Relaxed structures: Pm-3m Sr3SnO(110) on P21/c As2Se3(010)

3 cells of Sr3SnO(110) on 2 of As2Se3(010), with [1-11] along [100]; the film is strained by −2.8% and −3.8% in the plane and +1.8% along its normal. The learned potential PET-MAD placed the film on the substrate, for up to three pairs of terminations. DFT then relaxed up to 6 Å on each side of the interface, with the rest of the substrate held and the rest of the film rigid, and the same atoms of each slab alone.

The interface (40 As, 12 O, 60 Se, 12 Sn and 36 Sr atoms), relaxed in r2SCAN+rVV10:
160
Lattice="8.6126 0 0 -0.1093 12.1222 0 0 0 53.76" pbc="T T F"
Se 2.314 10.37 7.406
Se 6.62 10.37 7.406
Se 2.379 4.961 7.562
Se 6.686 4.961 7.562
As 3.853 12.05 8.256
As 8.16 12.05 8.256
As 3.94 3.297 8.398
As 8.246 3.297 8.398
Se 0.331 7.639 8.455
Se 4.638 7.639 8.455
Se 2.532 1.573 9.395
Se 6.838 1.573 9.395
As 1.745 9.346 9.489
As 6.052 9.346 9.489
As 1.745 6.024 9.608
As 6.051 6.024 9.608
Se 0.171 11.004 10.314
Se 4.478 11.004 10.314
Se 0.216 4.325 10.49
Se 4.523 4.325 10.49
Se 4.123 7.921 12.39
Se 8.43 7.921 12.39
Se 4.177 1.185 12.675
Se 8.484 1.185 12.675
As 2.615 6.195 13.238
As 6.922 6.195 13.238
As 2.608 2.859 13.456
As 6.914 2.859 13.456
Se 1.806 10.65 13.503
Se 6.112 10.65 13.503
Se 4.013 4.589 14.463
Se 8.32 4.589 14.463
As 0.4 8.92 14.509
As 4.707 8.92 14.509
As 0.517 0.134 14.728
As 4.823 0.134 14.728
Se 1.97 7.246 15.29
Se 6.276 7.246 15.29
Se 2.025 1.86 15.575
Se 6.331 1.86 15.575
Se 2.172 10.262 17.381
Se 6.478 10.262 17.381
Se 2.227 4.877 17.666
Se 6.534 4.877 17.666
As 3.68 11.988 18.229
As 7.987 11.988 18.229
As 3.797 3.203 18.447
As 8.103 3.203 18.447
Se 0.184 7.533 18.494
Se 4.49 7.533 18.494
Se 2.392 1.472 19.454
Se 6.698 1.472 19.454
As 1.589 9.264 19.5
As 5.895 9.264 19.5
As 1.582 5.927 19.719
As 5.888 5.927 19.719
Se 0.02 10.938 20.281
Se 4.326 10.938 20.281
Se 0.074 4.201 20.566
Se 4.38 4.201 20.566
Se 4.123 7.921 22.372
Se 8.43 7.921 22.372
Se 4.177 1.185 22.657
Se 8.484 1.185 22.657
As 2.615 6.195 23.22
As 6.922 6.195 23.22
As 2.608 2.859 23.438
As 6.914 2.859 23.438
Se 1.806 10.65 23.485
Se 6.112 10.65 23.485
Se 4.013 4.589 24.445
Se 8.32 4.589 24.445
As 0.4 8.92 24.491
As 4.707 8.92 24.491
As 0.517 0.134 24.71
As 4.823 0.134 24.71
Se 1.97 7.246 25.272
Se 6.276 7.246 25.272
Se 2.025 1.86 25.557
Se 6.331 1.86 25.557
Se 6.968 10.203 27.446
Se 6.795 5.08 27.573
Se 2.716 4.943 27.754
Se 2.302 10.181 27.79
As 8.515 3.491 28.084
As 3.744 11.876 28.102
As 4.147 3.156 28.393
As 8.454 11.904 28.456
Se 4.552 7.633 28.625
Se 7.083 1.75 29.008
Se 2.55 1.588 29.423
As 6.148 9.255 29.486
As 6.076 6.014 29.637
Se 0.855 7.264 29.746
As 1.313 4.844 29.76
Se 5.015 11.261 30.236
Se 4.933 4.093 30.6
Se 8.42 11.211 30.728
As 2.269 7.927 31.557
Sr 2.518 10.98 31.734
Sr 7.144 1.759 32.099
Sr 7.525 7.295 32.161
Sr 2.683 3.143 32.443
Se -0.013 4.407 32.388
Sr 6.895 10.662 33.397
Sr 4.126 6.641 33.533
O 8.236 0.54 33.911
O 5.784 8.526 33.883
Sn 4.33 0.616 34.04
Sn 1.247 8.676 34.003
O 2.999 4.67 34.135
Sn 6.673 4.642 34.156
Sr 1.178 5.385 35.345
Sr 1.231 11.943 35.376
Sr 4.221 9.664 35.535
Sr 7.143 1.578 35.706
Sr 4.102 3.543 35.814
Sr 6.994 7.699 35.78
Sr 1.381 8.598 37.428
Sr 4.271 0.502 37.533
Sr 7.123 4.588 37.616
Sn 4.23 6.612 37.6
O 8.517 6.608 37.596
O 2.799 10.603 37.557
Sn 7.091 10.646 37.6
Sn 1.361 2.565 37.693
O 5.696 2.555 37.659
Sr 7.157 1.54 39.393
Sr 4.267 3.561 39.394
Sr 1.379 5.58 39.393
Sr 7.101 7.601 39.394
Sr 4.213 9.621 39.393
Sr 1.323 11.642 39.394
O 8.6 0.532 41.24
Sn 4.261 0.554 41.217
Sr 1.438 2.529 41.238
O 2.822 4.573 41.24
Sn 7.096 4.595 41.217
Sr 4.272 6.57 41.238
Sn 1.317 8.636 41.217
O 5.657 8.614 41.24
Sr 7.107 10.61 41.238
Sr 7.055 1.614 42.965
Sr 1.277 5.655 42.965
Sr 4.112 9.696 42.965
Sr 4.234 3.584 43.241
Sr 7.069 7.625 43.241
Sr 1.291 11.666 43.241
Sn 1.353 2.586 44.795
Sn 4.188 6.626 44.795
Sn 7.022 10.667 44.795
O 5.902 2.418 45.007
O 0.124 6.459 45.007
O 2.958 10.5 45.007
Sr 4.136 0.643 45.24
Sr 6.971 4.684 45.24
Sr 1.193 8.725 45.24
Sr 7.556 1.258 46.405
Sr 1.778 5.299 46.405
Sr 4.612 9.34 46.405

The strained slab of Pm-3m Sr3SnO(110) alone (12 O, 12 Sn and 36 Sr atoms), relaxed in r2SCAN+rVV10:
60
Lattice="8.6126 0 0 -0.1093 12.1222 0 0 0 28" pbc="T T F"
Sr 4.767 3.337 6.982
Sr 7.6 7.378 6.983
Sr 1.824 11.418 6.982
Sr 1.343 2.72 8.219
Sr 4.177 6.76 8.221
Sr 7.014 10.803 8.221
O 0.294 0.443 8.413
O 3.127 4.483 8.414
O 5.961 8.525 8.416
Sn 4.336 0.627 8.644
Sn 7.169 4.668 8.645
Sn 1.391 8.708 8.644
Sr 7.235 1.611 10.189
Sr 1.456 5.651 10.188
Sr 4.292 9.691 10.185
Sr 4.28 3.677 10.417
Sr 7.115 7.719 10.418
Sr 1.338 11.759 10.417
Sr 4.409 0.576 12.158
Sn 1.471 2.631 12.162
O 5.82 2.602 12.172
Sr 7.243 4.618 12.159
O 0.042 6.642 12.172
Sn 4.306 6.672 12.161
Sr 1.466 8.658 12.159
O 2.876 10.683 12.173
Sn 7.141 10.713 12.161
Sr 7.258 1.596 14.004
Sr 4.368 3.617 14.005
Sr 1.48 5.636 14.004
Sr 7.202 7.658 14.005
Sr 4.314 9.677 14.004
Sr 1.424 11.698 14.005
Sn 4.362 0.61 15.828
Sr 1.539 2.585 15.849
Sn 7.197 4.651 15.828
Sr 4.373 6.626 15.849
Sn 1.418 8.692 15.828
Sr 7.208 10.666 15.849
O 0.089 0.588 15.851
O 2.923 4.629 15.851
O 5.758 8.67 15.851
Sr 7.156 1.67 17.576
Sr 1.378 5.711 17.576
Sr 4.212 9.752 17.576
Sr 4.335 3.64 17.852
Sr 7.17 7.681 17.852
Sr 1.392 11.722 17.852
Sn 1.454 2.642 19.406
Sn 4.289 6.682 19.406
Sn 7.123 10.723 19.406
O 6.003 2.475 19.618
O 0.225 6.515 19.618
O 3.059 10.556 19.618
Sr 4.237 0.699 19.852
Sr 7.072 4.74 19.852
Sr 1.294 8.781 19.852
Sr 7.657 1.314 21.016
Sr 1.879 5.355 21.016
Sr 4.713 9.396 21.016
